Relaxed structures: amorphous SiO2/HfO2 with an oxide layer of 75% Y and 25% Zr

Each slab has the added oxide between SiO2 below and HfO2 above. Learned potentials melted, quenched and relaxed it. DFT then relaxed only its middle, for up to 12 steps.

A slab (Hf24O109Si24Y6Zr2), relaxed in r2SCAN:
165
Lattice="10.5 0 0 0 10.5 0 0 0 30" pbc="T T F"
O 4.485 0.013 5.157
O 4.401 7.62 5.22
O 4.502 2.638 5.703
O 2.312 8.982 5.797
Si 3.951 9.093 5.756
O 3.802 5.15 5.899
Si 5.057 1.201 6.154
O 6.688 1.162 6.319
O 2.048 3.235 6.531
Si 3.596 3.694 6.548
Si 4.222 6.594 6.5
O 0.42 6.954 6.934
Si 1.615 8.083 7.006
O 8.996 0.065 7.206
O 10.227 4.294 7.157
O 5.656 6.439 7.243
O 4.698 9.013 7.22
O 8.428 6.353 7.432
O 2.917 7.122 7.415
Si 7.608 0.792 7.635
Si 0.862 3.185 7.632
O 4.47 0.941 7.671
Si 9.959 5.845 7.673
O 0.477 1.61 7.814
O 0.916 9.347 7.807
Si 10.395 0.1 8.068
O 4.059 3.789 8.095
Si 6.963 6.134 8.135
O 6.933 4.547 8.425
Si 5.059 10.08 8.367
O 8.03 2.126 8.506
O 6.671 10.283 8.534
O 1.39 3.783 9.058
O 10.179 5.785 9.279
O 6.795 7.26 9.315
Si 7.251 3.265 9.368
Si 4.238 3.185 9.599
O 4.727 9.249 9.699
O 10.005 10.476 9.668
O 5.788 2.781 9.776
Si 0.867 4.979 10.022
O 4.403 6.705 10.049
O 3.613 1.786 10.205
Si 5.51 7.853 10.152
O 1.949 6.101 10.391
O 3.765 4.292 10.662
O 8.086 3.468 10.752
Si 3.441 5.834 10.972
Si 9.843 10.127 11.228
O 0.396 4.311 11.411
O 9.18 8.618 11.443
O 5.81 0.708 11.602
Si 4.324 1.255 11.593
O 5.938 8.106 11.663
O 6.417 5.048 12.009
O 0.757 10.264 12.037
O 3.386 0.075 12.158
O 8.903 0.552 12.176
Si 7.589 4.023 12.209
O 3.498 6.213 12.544
Y 7.005 9.797 12.551
O 4.258 2.484 12.693
O 0.008 6.656 12.704
Si 10.405 4.996 12.775
Si 9.236 7.725 12.873
Si 2.1 10.118 12.952
O 8.942 4.418 13.056
O 7.937 6.913 13.189
O 6.953 2.903 13.335
O 2.261 8.579 13.331
Y 5.769 6.611 13.38
Si 5.32 3.009 13.766
O 1.007 4.803 13.962
Zr 2.013 6.793 14.044
O 9.439 8.848 13.995
Y 9.995 0.372 14.214
O 6.221 8.694 14.209
O 1.797 0.548 14.27
O 5.021 4.49 14.308
O 5.401 1.966 15.048
O 9.491 2.367 15.032
O 7.809 0.218 15.143
O 3.432 6.556 15.423
Zr 7.57 2.192 15.507
O 0.77 7.481 15.526
Y 0.72 3.639 15.847
Y 3.495 0.775 15.952
Hf 6.97 8.951 15.984
O 2.796 2.92 16.248
O 6.026 6.965 16.239
O 2.614 9.213 16.174
O 5.15 9.676 16.345
Y 4.355 4.632 16.362
O 6.715 3.987 16.578
Si 1.116 8.636 16.579
O 9.599 4.84 16.813
Hf 4.163 7.932 16.861
O 0.087 9.902 16.869
Hf 7.752 5.669 17.185
O 8.435 7.641 17.161
O 7.907 1.653 17.468
O 0.335 2.263 17.649
O 1.612 4.616 17.852
O 4.672 3.182 18.014
O 1.62 7.968 18.02
O 2.764 0.826 18.128
O 3.993 6.33 18.161
Hf 9.567 0.794 18.25
O 6.897 9.53 18.261
Hf 2.707 2.839 18.586
Hf 6.581 2.981 18.643
Hf 10.158 4.022 18.686
O 4.135 8.924 18.69
O 8.149 4.355 18.771
O 6.758 6.422 18.855
Hf 8.028 8.131 19.095
Hf 2.31 9.678 19.336
Hf 2.082 6.387 19.401
O 9.349 9.71 19.597
O 6.076 1.358 19.71
O 9.299 2.175 19.718
O 0.113 5.708 19.741
O 3.294 4.682 19.82
Hf 5.557 9.91 19.847
Hf 5.113 5.807 20.027
O 1.166 3.257 20.057
O 5.906 3.905 20.274
O 1.1 0.439 20.474
O 3.586 2.245 20.542
O 1.407 8.098 20.482
O 6.545 8.359 20.607
O 3.66 10.042 20.804
O 8.956 7.418 20.87
O 3.59 6.892 20.986
Hf 10.472 2.187 21.378
Hf 5.367 2.187 21.601
Hf 2.693 3.883 21.594
Hf 10.069 9.194 21.607
Hf 10.113 5.832 21.759
O 6.043 6.005 21.806
O 6.176 0.15 21.869
O 1.631 5.52 22.013
Hf 2.535 0.429 22.248
O 9.725 3.854 22.295
Hf 7.397 7.472 22.33
O 9.683 0.686 22.391
O 1.783 2.357 22.421
O 4.417 3.981 22.523
O 7.205 2.56 22.586
O 1.249 9.484 22.552
O 0.163 7.395 22.8
Hf 2.254 7.553 22.803
O 8.339 9.151 22.947
O 8.461 5.894 23.036
O 4.251 1.171 23.072
Hf 7.973 0.81 23.506
Hf 5.058 5.694 23.546
O 3.371 9.285 23.504
Hf 5.291 9.736 23.485
Hf 8.097 3.937 23.721
O 5.856 7.765 23.656
O 3.304 6.425 24.048
O 6.443 4.695 24.52
O 8.695 2.281 24.625
O 6.531 0.118 24.676

A slab (Hf24O109Si24Y6Zr2), relaxed in r2SCAN:
165
Lattice="10.5 0 0 0 10.5 0 0 0 29" pbc="T T F"
O 0.985 2.749 5.209
O 1.237 5.369 5.336
O 4.037 5.784 5.407
O 2.121 0.061 5.583
O 10.129 0.573 5.584
O 2.299 7.861 5.561
O 9.185 4.072 5.792
Si 1.067 1.28 5.918
Si 0.334 4.105 5.907
O 6.572 4.59 5.895
Si 2.515 6.272 5.884
O 8.583 8.67 5.889
O 7.373 2.01 5.971
O 6.233 7.219 5.955
Si 5.492 5.781 6.221
Si 7.741 3.559 6.423
O 6.373 9.893 6.428
Si 1.964 9.177 6.458
Si 9.562 9.841 6.497
Si 7.108 8.425 6.587
Si 7.122 0.737 6.986
O 0.416 9.106 7.008
O 8.574 0.166 7.513
O 1.441 1.63 7.487
O 0.587 4.054 7.507
O 2.531 6.176 7.502
O 5.068 5.57 7.781
O 2.905 9.26 7.784
O 7.752 3.458 8.078
O 3.155 3.699 8.052
O 7.347 8.009 8.147
O 6.284 1.317 8.243
Si 1.657 3.068 8.224
Si 3.575 5.255 8.336
Si 7.109 2.433 9.176
Si 3.111 9.726 9.33
O 3.753 0.722 9.572
O 0.836 2.769 9.625
Si 7.951 8.274 9.658
O 9.343 9.154 9.796
O 3.295 5.489 9.893
O 8.494 2.145 10.001
O 4.092 8.628 10.041
O 1.604 9.623 9.961
O 5.827 2.703 10.132
O 8.38 6.84 10.291
Si 10.052 2.289 10.515
O 6.663 8.922 10.498
Si 4.473 1.846 10.56
O 5.904 6.527 10.726
Si 0.148 9.671 10.659
O 3.372 2.998 10.827
Si 5.318 8.032 10.926
O 10.304 0.743 11.031
Si 3.113 4.545 11.213
Si 7.382 6.263 11.449
O 10.075 3.191 11.84
O 1.644 4.746 11.833
O 4.822 1.071 11.917
O 7.621 4.827 12.008
O 0.232 9.063 12.154
O 4.21 5.079 12.252
O 4.596 7.803 12.441
O 7.47 7.404 12.661
Si 0.702 3.853 12.857
O 7.054 0.242 13.052
Y 9.191 0.111 13.209
Si 5.775 1.177 13.249
Si 4.303 6.364 13.222
O 1.62 2.797 13.635
O 6.216 2.68 13.742
Y 1.757 8.46 13.736
O 10.328 4.855 13.807
Y 8.011 3.965 13.944
O 2.842 6.513 13.962
O 9.172 2.079 14.111
Si 7.701 7.702 14.226
O 4.786 0.869 14.521
O 5.147 5.783 14.466
O 8.599 8.989 14.583
O 8.188 6.271 14.901
O 0.368 0.13 15.004
Y 2.387 1.374 15.147
O 0.538 7.613 15.137
O 6.393 7.995 15.152
O 2.955 9.463 15.2
Hf 3.183 5.073 15.588
Hf 10.152 5.898 15.632
O 3.721 3.194 15.687
Hf 5.613 2.353 15.838
O 6.702 4.196 15.925
Zr 9.67 1.616 15.983
O 7.501 1.528 16.095
O 9.311 4.019 16.333
O 1.351 5.074 16.324
Zr 6.134 6.226 16.336
Y 7.096 9.865 16.413
O 0.989 2.356 16.573
Y 0.453 9.03 16.942
O 5.194 0.547 17.026
O 4.268 5.851 16.963
Hf 3.752 9.392 17.032
O 9.135 10.271 17.186
O 9.729 7.089 17.331
O 2.376 0.312 17.362
O 5.564 8.237 17.414
O 2.372 8.04 17.704
Hf 7.762 3.706 17.789
O 5.855 2.9 17.867
O 9.299 2.194 18.013
Hf 0.543 3.668 18.034
O 7.332 5.712 17.953
O 1.977 4.809 18.784
O 9.425 4.572 18.934
O 7.064 10.185 18.895
Hf 5.584 1.304 19.076
Hf 9.083 6.498 19.147
Hf 8.991 0.602 19.168
Hf 2.292 6.637 19.224
O 4.276 9.991 19.166
O 0.356 10.223 19.171
Hf 2.133 0.797 19.324
Hf 5.728 8.529 19.367
O 0.872 2.322 19.587
O 3.827 2.028 19.721
O 7.468 2.147 19.713
O 0.442 7.272 19.731
O 4.096 7.385 19.79
O 7.538 7.662 19.772
O 2.228 0.917 21.39
O 5.737 0.92 21.388
O 9.239 0.92 21.384
O 2.226 6.169 21.392
O 5.736 6.173 21.388
O 9.233 6.173 21.394
O 2.231 3.441 21.59
O 5.734 3.445 21.58
O 9.232 3.447 21.582
O 2.241 8.694 21.587
O 5.741 8.697 21.578
O 9.244 8.695 21.587
Hf 0.48 2.327 21.873
Hf 3.984 2.329 21.875
Hf 7.485 2.329 21.869
Hf 0.49 7.577 21.88
Hf 3.99 7.58 21.873
Hf 7.49 7.58 21.874
Hf 2.232 4.912 22.975
Hf 5.735 4.914 22.969
Hf 9.232 4.913 22.975
Hf 2.241 10.162 22.975
Hf 5.743 10.162 22.97
Hf 9.243 10.165 22.971
O 0.485 0.951 23.345
O 3.987 0.953 23.343
O 7.494 0.953 23.339
O 3.983 6.204 23.341
O 7.481 6.205 23.347
O 0.478 3.76 23.402
O 3.986 3.764 23.4
O 7.482 3.763 23.398
O 0.484 6.202 23.352
O 0.495 9.01 23.407
O 3.996 9.012 23.402
O 7.49 9.013 23.4

A slab (Hf24O109Si24Y6Zr2), relaxed in r2SCAN:
165
Lattice="10.5 0 0 0 10.5 0 0 0 29" pbc="T T F"
O 5.09 1.649 5.117
O 2.459 2.173 5.133
O 3.092 10.142 5.1
O 7.808 2.2 5.382
O 2.63 7.328 5.407
Si 3.602 1.123 5.603
O 6.095 4.151 5.644
O 10.441 2.784 5.697
Si 6.279 2.517 5.834
O 2.141 4.635 5.791
O 9.418 0.23 5.861
O 0.182 6.115 5.853
Si 1.507 3.139 6.03
Si 3.26 8.761 5.95
Si 9.194 1.832 6.159
Si 1.749 6.162 6.183
O 4.846 8.746 6.174
O 8.343 5.433 6.29
O 9.32 8.074 6.417
Si 6.777 5.261 6.634
O 6.265 6.781 6.59
O 7.219 9.412 6.712
Si 9.443 6.507 6.789
Si 8.832 9.543 6.813
Si 6.088 8.315 7.08
O 3.617 1.126 7.233
O 6.202 2.205 7.433
O 2.619 8.9 7.428
O 1.699 2.822 7.624
O 8.988 1.961 7.784
O 1.749 6.509 7.79
O 6.53 4.688 8.134
Si 3.077 2.262 8.261
O 9.324 9.931 8.312
O 4.138 3.494 8.361
O 9.465 6.393 8.42
Si 5.746 3.326 8.511
Si 2.61 7.685 8.502
O 5.972 8.357 8.713
O 3.969 6.852 8.816
Si 8.876 0.845 8.951
O 7.301 0.624 9.38
O 3.031 1.588 9.791
Si 5.253 7.329 9.765
O 2.021 8.309 9.872
O 5.943 2.868 10.024
Y 8.514 5.86 10.209
O 9.65 1.335 10.302
O 6.362 6.354 10.327
O 8.597 3.758 10.416
Si 6.44 1.425 10.46
O 4.442 8.142 10.953
O 5.207 0.58 11.085
Si 3.581 0.986 11.21
Si 2.9 8.506 11.225
Si 8.927 2.474 11.255
O 2.846 10.096 11.644
O 7.488 1.676 11.687
O 10.301 5.95 11.681
O 2.173 7.437 12.267
O 3.572 2.05 12.439
Si 0.583 7.011 12.565
O 9.507 2.758 12.72
O 10.355 8.463 12.665
O 6.783 8.277 12.784
Y 6.968 10.372 13.062
O 2.634 4.361 13.515
Si 3.119 2.818 13.828
Y 0.339 4.046 13.8
O 4.322 7.65 13.777
O 8.929 10.337 13.883
O 0.808 6.3 14.06
Si 5.858 8.002 14.068
Si 9.749 8.999 14.073
O 1.669 2.201 14.218
O 8.48 4.976 14.189
O 6.625 1.571 14.355
Zr 3.047 6.314 14.409
Zr 8.041 2.908 14.63
O 9.002 7.649 14.684
O 5.827 9.473 14.81
Si 8.072 6.32 15.036
O 6.557 6.816 14.961
O 4.142 2.653 15.092
O 4.484 5.306 15.224
O 0.381 9.253 15.222
O 9.798 2.61 15.42
Y 0.862 0.874 15.726
Y 5.227 0.736 15.979
O 6.976 3.469 16.223
O 2.329 6.778 16.192
Y 0.119 7.246 16.409
O 3.027 0.204 16.46
Hf 4.936 4.067 16.591
O 8.54 6.086 16.566
O 7.028 0.664 17.272
O 5.173 2.311 17.84
O 0.879 0.756 17.882
O 0.711 5.553 17.869
O 3.65 4.823 17.968
O 9.095 8.273 18.002
O 6.209 4.935 18.099
O 3.757 8.236 18.104
O 1.207 8.288 18.077
Hf 7.416 2.881 18.194
O 6.58 8.206 18.243
Hf 2.509 9.893 18.199
Hf 2.564 6.53 18.296
Hf 7.775 6.441 18.497
Hf 7.819 9.907 18.57
O 8.69 4.378 18.731
O 8.785 1.575 18.799
O 4.016 10.333 19.457
Hf 10.454 4.884 19.593
Hf 5.132 8.315 19.627
Hf 0.028 1.17 19.653
Hf 4.934 4.845 19.739
Hf 10.414 8.268 19.686
Hf 4.872 1.631 19.788
O 3.943 6.562 19.905
O 9.218 6.586 19.902
O 0.767 3.049 20.005
O 9.308 9.943 19.97
O 6.506 2.972 20.051
O 3.817 3.162 20.149
O 1.309 6.55 20.112
O 6.466 6.505 20.149
O 1.356 10.007 20.105
O 6.494 10.047 20.094
O 0.112 1.304 21.781
O 5.361 1.299 21.793
O 0.107 4.8 21.781
O 5.357 4.794 21.795
O 0.109 8.302 21.783
O 5.358 8.29 21.794
O 2.641 1.299 21.977
O 7.89 1.297 21.986
O 2.637 4.803 21.979
O 7.884 4.794 21.995
O 2.639 8.302 21.979
O 7.887 8.296 21.99
Hf 6.773 3.045 22.281
Hf 1.523 3.05 22.26
Hf 6.773 6.545 22.281
Hf 1.522 6.551 22.263
Hf 6.776 10.046 22.277
Hf 1.524 10.051 22.263
Hf 4.107 1.297 23.374
Hf 9.365 1.298 23.372
Hf 4.106 4.799 23.375
Hf 9.364 4.795 23.373
Hf 4.106 8.298 23.375
Hf 9.363 8.297 23.373
O 0.16 3.051 23.739
O 0.159 6.549 23.739
O 5.402 10.047 23.744
O 0.158 10.053 23.738
O 2.96 3.05 23.79
O 5.403 3.045 23.754
O 8.217 3.044 23.806
O 5.403 6.543 23.754
O 8.218 6.549 23.803
O 2.96 6.552 23.794
O 2.959 10.049 23.797
O 8.216 10.049 23.803

A slab (Hf24O109Si24Y6Zr2), relaxed in r2SCAN:
165
Lattice="10.5 0 0 0 10.5 0 0 0 29" pbc="T T F"
O 4.387 8.602 5.18
O 2.157 7.042 5.32
O 7.006 9.18 5.345
O 1.742 9.541 5.398
O 4.971 0.527 5.59
O 9.665 8.575 5.607
Si 2.89 8.423 5.755
Si 5.517 9.542 5.897
O 5.868 2.868 6.035
O 10.315 5.756 6
O 10.125 0.453 6.128
O 2.182 4.626 6.059
O 7.888 6.806 6.104
O 8.047 4.34 6.204
Si 8.16 8.385 6.179
Si 0.329 9.527 6.218
O 3.144 2.26 6.343
Si 1.388 6 6.297
Si 4.702 1.822 6.501
O 0.4 2.81 6.518
Si 8.85 5.644 6.668
Si 1.938 3.24 6.822
Si 7.188 3.207 6.926
Si 9.874 1.693 7.099
O 8.286 2.009 7.082
O 3.113 8.473 7.372
O 5.635 9.435 7.51
O 1.496 6.551 7.829
O 8.072 8.752 7.773
O 0.643 9.047 7.755
O 4.987 1.571 8.094
O 8.966 5.626 8.292
Si 1.843 8.073 8.296
O 1.97 3.516 8.407
O 6.578 3.609 8.396
O 10.328 1.296 8.584
Si 6.776 9.222 8.637
Si 5.503 2.719 9.195
Si 1.213 2.057 9.257
O 2.176 0.74 9.573
O 7.402 10.398 9.551
O 4.286 3.67 9.656
O 6.058 8.264 9.708
Si 8.639 5.323 9.866
O 1.932 8.441 9.879
O 8.648 3.687 10.053
O 7.155 5.858 10.392
O 6.318 2.329 10.545
Si 2.439 9.927 10.539
O 0.874 2.721 10.676
O 9.756 6.084 10.715
O 4.034 9.683 10.671
O 2.813 5.676 10.769
Si 3.827 4.484 10.977
Si 5.355 8.855 11.047
Si 7.833 2.725 11.088
Si 7.832 10.308 11.142
O 8.483 1.273 11.391
Y 1.044 6.588 11.586
Si 6.257 6.097 11.713
O 8.787 9.172 11.716
O 5.172 4.875 11.845
O 5.167 7.43 11.835
O 6.338 9.893 11.85
O 3.132 3.357 11.98
O 1.778 9.989 11.982
Si 1.51 3.132 12.091
O 7.866 3.583 12.45
O 0.822 4.502 12.676
O 7.066 6.416 13.051
O 1.203 2.135 13.323
O 0.379 7.501 13.495
Y 8.416 8.037 13.527
O 3.957 1.179 13.551
Zr 2.475 0.011 13.867
O 6.975 1.626 13.91
Si 7.548 3.128 14.011
Y 4.53 3.274 14.129
O 3.878 9.103 14.248
Y 5.05 7.227 14.416
Hf 0.345 3.642 14.541
O 3.61 5.301 14.459
O 6.424 4.13 14.552
Y 5.663 0.157 14.684
O 6.707 8.667 14.677
O 8.971 3.199 14.838
Si 0.375 7.093 15.067
O 0.671 5.493 15.231
O 9.387 7.512 15.546
O 1.539 0.477 15.588
O 4.977 1.968 15.827
O 1.813 3.341 15.871
O 1.621 7.556 16.007
Hf 2.75 5.46 16.212
O 4.36 6.83 16.486
Zr 1.404 1.704 17.113
O 3.802 4.156 17.443
O 9.928 1.219 17.55
O 6.924 1.261 17.631
Y 8.507 8.018 17.585
O 3.291 1.329 17.727
Hf 5.124 2.379 17.726
O 10.116 3.783 17.662
O 6.526 9.164 17.651
O 10.386 9.232 17.698
O 6.754 3.773 17.805
O 3.266 8.9 17.974
Hf 8.472 2.549 18.109
Hf 5.104 7.801 18.134
Hf 1.368 7.979 18.076
O 2.067 6.011 18.226
O 6.961 6.633 18.217
O 10.132 6.765 18.55
O 1.421 0.951 19.197
Hf 10.391 4.933 19.202
Hf 3.328 4.83 19.326
Hf 6.573 5.052 19.305
Hf 6.762 10.448 19.27
Hf 3.276 10.465 19.292
Hf 10.143 10.497 19.293
O 5.05 1.053 19.388
O 4.769 6.25 19.405
O 8.486 1.265 19.667
O 8.509 4.099 19.71
O 8.467 9.136 19.67
O 4.996 3.7 19.767
O 1.549 3.912 19.805
O 1.458 8.977 19.832
O 5.069 9.057 19.817
O 3.25 5.009 21.441
O 6.752 5.005 21.44
O 10.25 5.008 21.439
O 3.257 10.254 21.436
O 6.752 10.257 21.438
O 10.258 10.259 21.435
O 3.253 2.48 21.626
O 6.749 2.48 21.631
O 10.251 2.483 21.633
O 3.251 7.729 21.637
O 6.755 7.727 21.628
O 10.247 7.731 21.634
Hf 1.502 3.598 21.919
Hf 5 3.6 21.921
Hf 8.499 3.597 21.922
Hf 1.5 8.845 21.919
Hf 5.004 8.845 21.92
Hf 8.501 8.847 21.919
Hf 3.254 1.01 23.018
Hf 6.75 1.012 23.022
Hf 10.253 1.01 23.02
Hf 3.248 6.259 23.026
Hf 6.751 6.261 23.023
Hf 10.246 6.26 23.025
O 1.505 2.156 23.443
O 4.999 2.161 23.449
O 8.499 2.16 23.448
O 1.499 4.964 23.395
O 4.998 4.967 23.396
O 8.499 4.967 23.395
O 1.495 7.406 23.449
O 5.004 7.409 23.447
O 1.506 10.214 23.39
O 5.005 10.217 23.392
O 8.505 10.22 23.387
O 8.497 7.412 23.454

A slab (Hf24O109Si24Y6Zr2), relaxed in r2SCAN:
165
Lattice="10.5 0 0 0 10.5 0 0 0 29" pbc="T T F"
O 1.002 2.716 5.219
O 2.278 7.878 5.241
O 2.104 0.169 5.282
O 9.487 4.816 5.336
O 1.642 5.239 5.348
O 3.65 2.209 5.484
O 10.461 9.365 5.543
Si 2.14 1.703 5.834
Si 0.465 4.179 5.761
Si 1.547 9.244 5.823
O 4.192 6.049 5.926
Si 2.596 6.413 5.946
O 9.032 7.354 5.927
O 7.857 9.764 5.89
O 6.905 5.936 5.984
O 5.622 3.816 6.083
Si 8.516 5.862 6.197
O 6.033 1.217 6.256
Si 4.952 2.414 6.432
Si 9.152 8.893 6.355
Si 5.515 5.344 6.599
Si 6.982 0.121 6.958
O 0.287 3.91 7.351
O 1.738 9.137 7.426
O 2.01 1.713 7.47
O 2.138 6.531 7.501
O 8.753 5.523 7.761
O 6.092 9.52 7.788
O 8.085 0.843 7.941
O 4.447 2.524 7.982
O 9.304 9.105 7.99
O 5.449 5.414 8.235
O 3.814 0.083 8.35
Si 2.284 7.912 8.323
Si 3.244 1.565 8.512
Si 9.769 4.477 8.451
O 3.886 8.082 8.572
Si 4.805 9.402 8.759
Si 9.201 10.488 8.821
O 0.224 0.528 9.061
O 8.984 3.388 9.336
O 0.066 5.406 9.503
O 1.338 7.776 9.592
Si 5.434 5.128 9.825
O 2.441 1.717 9.939
O 6.852 4.551 10.317
O 5.361 9.521 10.259
Si 1.101 0.892 10.383
Si 0.831 6.477 10.447
O 8.691 10.388 10.373
O 4.272 4.165 10.459
O 5.174 6.567 10.526
Si 8.174 3.731 10.733
O 2.184 5.644 10.826
O 10.45 1.688 11.312
O 7.798 2.229 11.259
O 1.577 10.183 11.364
Si 8.875 1.068 11.469
Si 3.178 4.648 11.586
O 3.146 8.011 11.624
O 10.494 7.018 11.669
O 9.022 4.44 11.888
Si 4.439 7.057 11.875
Si 5.399 9.572 11.865
Si 2.667 9.408 12.32
O 6.749 10.291 12.303
O 2.435 3.57 12.447
O 4.049 10.303 12.392
O 5.5 8.077 12.556
O 4.016 5.683 12.685
O 8.912 0.606 13.042
Y 0.403 3.386 13.065
Y 9.061 6.437 13.153
Si 7.734 9.989 13.57
O 8.645 8.673 13.7
O 2.068 9.144 13.769
O 10.378 5.105 14.149
O 0.927 1.749 14.3
Y 0.216 10.21 14.356
O 7.511 6.379 14.735
O 6.946 3.323 14.93
O 6.927 10.243 14.902
O 3.973 2.68 15.094
Y 3.729 5.064 15.229
Y 5.802 1.606 15.458
O 2.116 6.541 15.503
O 1.835 3.918 15.824
O 9.819 7.207 15.85
Hf 2.284 1.946 15.912
O 4.598 7.064 15.936
Zr 7.451 4.865 16.005
Hf 0.493 5.558 16.033
O 9.349 9.96 16.018
Y 2.848 8.577 16.061
O 1.458 10.485 16.094
Zr 8.168 8.162 16.162
O 4.253 10.451 16.24
O 9.29 4.171 16.547
O 5.525 4.696 16.92
O 7.326 6.635 17.337
O 0.933 1.814 17.725
O 6.309 8.922 17.652
Hf 10.407 10.271 17.688
O 6.067 1.711 17.756
O 3.474 2.012 17.763
Hf 5.29 6.835 17.775
O 1.244 8.69 17.768
O 0.689 5.04 18.019
Hf 4.886 10.378 18.096
Hf 9.976 3.279 18.244
O 3.855 8.401 18.229
O 8.964 8.797 18.278
O 9.043 1.245 18.42
Hf 4.696 3.517 18.425
O 3.753 5.502 18.452
O 8.386 3.586 19.256
Hf 2.189 1.714 19.425
Hf 7.402 1.888 19.41
Hf 7.347 8.618 19.408
O 3.453 0.07 19.52
Hf 2.04 5.13 19.48
Hf 2.228 8.782 19.45
O 3.247 3.43 19.811
O 6.07 7.147 19.78
O 0.893 10.434 19.788
O 6.4 10.42 19.807
O 5.923 3.26 19.896
O 0.767 3.358 19.914
O 1.39 6.977 19.949
O 2.105 1.705 21.563
O 7.352 1.701 21.551
O 2.108 5.203 21.57
O 7.355 5.208 21.553
O 2.105 8.698 21.563
O 7.354 8.7 21.558
O 4.825 1.694 21.751
O 10.081 1.704 21.753
O 4.831 5.197 21.76
O 10.082 5.2 21.757
O 4.829 8.694 21.757
O 10.08 8.701 21.751
Hf 5.942 3.446 22.035
Hf 5.948 6.947 22.045
Hf 0.699 6.951 22.048
Hf 5.943 10.446 22.04
Hf 0.696 10.451 22.042
Hf 0.699 3.452 22.051
Hf 3.361 1.693 23.148
Hf 8.608 1.7 23.137
Hf 8.609 5.2 23.14
Hf 3.361 8.692 23.148
Hf 8.611 8.701 23.14
Hf 3.364 5.194 23.153
O 2.069 3.445 23.526
O 7.317 3.453 23.502
O 2.069 6.952 23.525
O 7.318 6.952 23.519
O 2.069 10.45 23.514
O 7.317 10.456 23.509
O 4.513 3.44 23.57
O 9.757 3.449 23.572
O 4.513 6.942 23.575
O 9.758 6.952 23.566
O 4.512 10.443 23.573
O 9.758 10.451 23.565

A slab (Hf24O109Si24Y6Zr2), relaxed in r2SCAN:
165
Lattice="10.5 0 0 0 10.5 0 0 0 29" pbc="T T F"
O 3.56 4.599 5.076
O 1.228 3.155 5.279
O 6.222 5.467 5.331
O 5.62 2.829 5.403
O 1.014 5.761 5.429
O 0.452 0.403 5.674
Si 5.069 4.354 5.723
Si 2.032 4.522 5.728
O 8.871 6.285 5.744
O 6.392 0.08 5.787
O 6.923 8.059 5.852
O 0.21 8.219 5.934
Si 7.275 6.494 6.086
Si 0.953 1.858 6.24
Si 10.4 6.647 6.231
Si 6.131 1.59 6.355
Si 10.399 9.663 6.607
Si 7.186 9.444 6.666
O 2.431 1.623 6.85
O 8.786 9.761 6.777
O 7.603 1.926 6.914
O 10.278 2.245 7.294
O 4.848 4.446 7.33
O 2.263 4.556 7.34
O 5.017 1.381 7.508
O 8.531 4.134 7.67
O 7.056 6.276 7.677
Si 8.781 2.547 7.802
O 0.083 6.417 7.841
Si 3.51 1.493 8.042
O 0.661 9.747 8.052
O 6.623 9.384 8.202
Si 3.548 4.322 8.299
Si 7.683 5.137 8.608
O 3.064 0.186 8.851
O 3.448 2.837 8.946
O 8.448 2.032 9.316
Si 1.719 9.899 9.293
Si 10.275 6.266 9.419
O 3.578 5.378 9.501
O 6.487 4.668 9.575
O 8.796 5.669 9.64
Si 6.484 9.192 9.776
O 2.351 8.508 9.863
O 0.816 5.247 10.124
O 10.186 7.711 10.146
O 4.992 8.716 10.107
O 6.763 0.142 10.4
O 7.551 8.143 10.357
O 1.165 0.299 10.515
Si 7.429 1.584 10.514
O 6.167 2.538 10.814
Si 3.619 8.444 10.889
O 1.171 2.81 11.102
Si 6.343 4.123 11.101
Si 3.64 5.452 11.092
Si 8.978 8.182 11.151
O 9.301 9.74 11.45
Si 0.965 4.369 11.502
O 3.739 6.972 11.554
Si 1.384 1.346 11.739
O 4.934 4.707 11.73
O 8.304 1.635 11.876
O 2.48 4.827 12.046
O 7.466 4.441 12.137
O 3.385 9.38 12.142
Si 9.225 0.454 12.48
O 8.916 7.348 12.49
O 2.739 1.257 12.622
O 10.387 4.619 12.6
O 0.199 1.014 12.811
Si 3.464 10.459 13.351
Y 8.669 5.523 13.463
O 4.984 0.216 13.767
O 8.517 0.097 13.872
Y 4.258 5.169 14.182
Y 6.648 1.25 14.5
O 5.386 3.185 14.582
O 6.262 5.798 14.59
O 2.612 9.884 14.616
O 3.98 7.228 15.121
O 10.106 5.019 15.371
O 8.438 7.787 15.408
O 7.893 2.818 15.606
Y 9.579 9.738 15.583
Y 6.163 7.618 15.941
O 0.653 8.052 15.943
Zr 6.394 4.181 16.001
Zr 2.753 8.487 16.058
O 7.4 10.365 16.251
O 0.282 0.978 16.357
Y 9.848 3.074 16.386
O 4.356 4.867 16.43
Hf 9.727 6.655 16.365
O 7.787 5.617 16.617
O 4.598 9.317 16.868
O 2.674 7.11 17.889
O 2.174 9.6 17.911
O 6.355 3.936 18.036
O 9.483 9.63 17.977
O 5.863 6.767 18.105
Hf 7.654 0.304 18.154
O 5.795 1.251 18.161
O 2.491 1.572 18.153
O 9.187 1.671 18.157
Hf 3.779 5.463 18.243
Hf 4.028 0.184 18.267
Hf 0.637 0.472 18.296
O 9.429 4.252 18.331
O 9.241 6.924 18.289
O 2.103 4.388 18.471
Hf 7.716 5.468 18.659
O 7.3 9.248 19.347
Hf 2.257 8.148 19.607
Hf 5.882 2.794 19.663
Hf 2.536 2.902 19.667
O 4.285 4.05 19.692
Hf 5.754 7.975 19.729
Hf 9.473 8.286 19.688
O 4.165 9.303 19.686
Hf 9.161 2.889 19.759
O 0.622 9.53 19.881
O 0.59 1.925 19.994
O 4.134 1.542 20.147
O 7.598 1.505 20.122
O 4.009 6.772 20.127
O 7.55 4.079 20.175
O 7.544 6.849 20.215
O 0.614 7.011 20.168
O 2.334 2.761 21.816
O 5.837 2.764 21.813
O 9.328 2.767 21.817
O 2.35 8.01 21.809
O 5.844 8.013 21.809
O 9.336 8.015 21.816
O 2.339 0.235 22.005
O 5.843 0.238 22.004
O 9.341 0.237 22.008
O 2.343 5.483 22.009
O 5.843 5.485 22.012
O 9.343 5.488 22.019
Hf 0.59 1.35 22.299
Hf 4.091 1.352 22.294
Hf 7.591 1.356 22.296
Hf 0.595 6.598 22.299
Hf 4.095 6.601 22.296
Hf 7.591 6.604 22.301
Hf 2.341 4.014 23.401
Hf 5.84 4.015 23.401
Hf 9.338 4.015 23.406
Hf 2.345 9.263 23.394
Hf 5.844 9.266 23.394
Hf 9.342 9.267 23.399
O 0.585 2.719 23.772
O 4.09 2.721 23.768
O 7.584 2.722 23.774
O 0.595 5.16 23.831
O 4.089 5.164 23.827
O 7.59 5.165 23.831
O 0.6 7.969 23.766
O 4.098 7.971 23.767
O 7.588 7.973 23.773
O 0.593 10.41 23.825
O 4.092 10.414 23.819
O 7.594 10.416 23.822
